Relaxed crystal structures

Ba2GaSbO6 (Fm-3m), relaxed in HSE06:
{"group": "Fm-3m", "cell": {"a": 8.041}, "sites": [["Ba", "8c", 0.25, 0.25, 0.25], ["Ga", "4a", 0, 0, 0], ["Sb", "4b", 0.5, 0.5, 0.5], ["O", "24e", 0.2519, 0, 0]]}

CuGaSi2O6 (C2/c), relaxed in HSE06:
{"group": "C2/c", "cell": {"a": 10.849, "b": 11.218, "c": 5.312, "beta": 119.4}, "sites": [["Cu", "4e", 0, 0.1333, 0.25], ["Ga", "4e", 0, 0.758, 0.25], ["Si", "8f", 0.2633, 0.0797, 0.1941], ["O", "8f", 0.1045, 0.1386, 0.0576], ["O", "8f", 0.3831, 0.1794, 0.34], ["O", "8f", 0.2754, 0.0163, -0.0674]]}

Li3CuGa4Si8O24 (C2), relaxed in HSE06:
{"group": "C2", "cell": {"a": 9.613, "b": 8.65, "c": 10.571, "beta": 110.56}, "sites": [["Cu", "2a", 0, 0.2817, 0], ["Li", "2b", 0, 0.2529, 0.5], ["Li", "4c", 0.0006, 0.7472, 0.2501], ["Ga", "2a", 0, 0.8989, 0], ["Ga", "2b", 0, 0.8998, 0.5], ["Ga", "4c", 0.0004, 0.1006, 0.2506], ["Si", "4c", 0.2968, 0.09, 0.0051], ["Si", "4c", 0.2968, 0.0919, 0.5048], ["Si", "4c", 0.2971, 0.9094, 0.2557], ["Si", "4c", 0.2954, 0.9103, 0.7532], ["O", "4c", 0.1144, 0.0786, 0.9441], ["O", "4c", 0.1141, 0.0837, 0.447], ["O", "4c", 0.1144, 0.916, 0.1967], ["O", "4c", 0.1131, 0.9178, 0.6959], ["O", "4c", 0.368, 0.2584, 0.0389], ["O", "4c", 0.3675, 0.2606, 0.5385], ["O", "4c", 0.3687, 0.741, 0.2895], ["O", "4c", 0.3623, 0.7394, 0.782], ["O", "4c", 0.3555, 0.0026, 0.8968], ["O", "4c", 0.3552, 0.0024, 0.3983], ["O", "4c", 0.3547, 0.9979, 0.1481], ["O", "4c", 0.3552, 1.0002, 0.6481]]}

CuGa2O2(PO4) (C2/c), relaxed in HSE06:
{"group": "C2/c", "cell": {"a": 8.154, "b": 17.368, "c": 5.948, "beta": 114.94}, "sites": [["Cu", "4e", 0, 0.9955, 0.25], ["Ga", "8f", 0.092, 0.1525, 0.5467], ["P", "4e", 0, 0.3054, 0.25], ["O", "4e", 0, 0.1014, 0.25], ["O", "4e", 0, 0.8889, 0.25], ["O", "8f", 0.0343, 0.2547, 0.4778], ["O", "8f", 0.3384, 0.1422, 0.7008]]}

CuGaBPO6 (Cc), relaxed in HSE06:
{"group": "Cc", "cell": {"a": 7.486, "b": 16.617, "c": 5.329, "beta": 115.21}, "sites": [["Cu", "4a", 0, 0.999, 0.25], ["Ga", "4a", 0.1143, 0.1558, 0.5559], ["B", "4a", 0.9422, 0.1516, 0.956], ["P", "4a", 0.0476, 0.303, 0.2284], ["O", "4a", -0.0257, 0.11, 0.2121], ["O", "4a", 0.047, 0.1111, 0.8143], ["O", "4a", 0.077, 0.2645, 0.505], ["O", "4a", 1.0114, 0.2362, 0.0106], ["O", "4a", 0.3761, 0.1379, 0.6345], ["O", "4a", 0.7299, 0.1492, 0.7592]]}

CuGa2O2(AsO4) (C2/c), relaxed in HSE06:
{"group": "C2/c", "cell": {"a": 8.439, "b": 17.446, "c": 5.949, "beta": 115.74}, "sites": [["Cu", "4e", 0, 0.9968, 0.25], ["Ga", "8f", 0.0938, 0.1505, 0.5535], ["As", "4e", 0, 0.309, 0.25], ["O", "4e", 0, 0.1024, 0.25], ["O", "4e", 0, 0.8908, 0.25], ["O", "8f", 0.0536, 0.2543, 0.5065], ["O", "8f", 0.3325, 0.1335, 0.7145]]}

CuZnGaO2(SO4) (Cc), relaxed in HSE06:
{"group": "Cc", "cell": {"a": 8.215, "b": 17.422, "c": 6.259, "beta": 116.3}, "sites": [["Cu", "4a", 0, 0.9943, 0.25], ["Ga", "4a", 0.0737, 0.1463, 0.5391], ["Zn", "4a", 0.9146, 0.1485, 0.9611], ["S", "4a", -0.0122, 0.3048, 0.2673], ["O", "4a", 0.019, 0.099, 0.2634], ["O", "4a", -0.0195, 0.111, 0.7282], ["O", "4a", 0.0221, 0.2525, 0.4723], ["O", "4a", 0.9491, 0.2609, 0.0511], ["O", "4a", 0.3295, 0.1475, 0.7349], ["O", "4a", 0.6411, 0.144, 0.8281]]}

CuGaAlO2(PO4) (Cc), relaxed in HSE06:
{"group": "Cc", "cell": {"a": 8.054, "b": 17.203, "c": 5.867, "beta": 114.96}, "sites": [["Cu", "4a", 0, 0.9957, 0.25], ["Ga", "4a", 0.0936, 0.1525, 0.5459], ["Al", "4a", 0.9118, 0.1514, 0.9526], ["P", "4a", 0.0055, 0.3045, 0.2479], ["O", "4a", -0.005, 0.1026, 0.2418], ["O", "4a", 0.0053, 0.112, 0.7587], ["O", "4a", 0.0363, 0.2562, 0.4836], ["O", "4a", 0.9708, 0.2495, 0.0263], ["O", "4a", 0.3435, 0.1408, 0.6883], ["O", "4a", 0.6731, 0.1455, 0.7959]]}

CuGa2O2(PO4) (C2), relaxed in HSE06:
{"group": "C2", "cell": {"a": 9.236, "b": 5.494, "c": 5.705, "beta": 89.78}, "sites": [["Cu", "2b", 0, 0.05, 0.5], ["Ga", "4c", 0.2624, 0.2604, 0.3194], ["P", "2a", 0, 0.4795, 0], ["O", "4c", 0.1178, 0.3149, 0.1022], ["O", "4c", 0.4323, 0.1423, 0.1898], ["O", "4c", 0.1959, 0.0465, 0.5373]]}

CuGa2O2(PO4) (C2/m), relaxed in HSE06:
{"group": "C2/m", "cell": {"a": 7.841, "b": 17.46, "c": 5.931, "beta": 109.5}, "sites": [["Cu", "2a", 0, 0, 0], ["Cu", "2c", 0, 0, 0.5], ["Ga", "8j", 0.0912, 0.1526, 0.7929], ["P", "4g", 0, 0.3043, 0], ["O", "4g", 0, 0.1041, 0], ["O", "4h", 0, 0.1075, 0.5], ["O", "8j", 0.0307, 0.254, 0.8035], ["O", "8j", 0.3377, 0.1436, 0.8879]]}
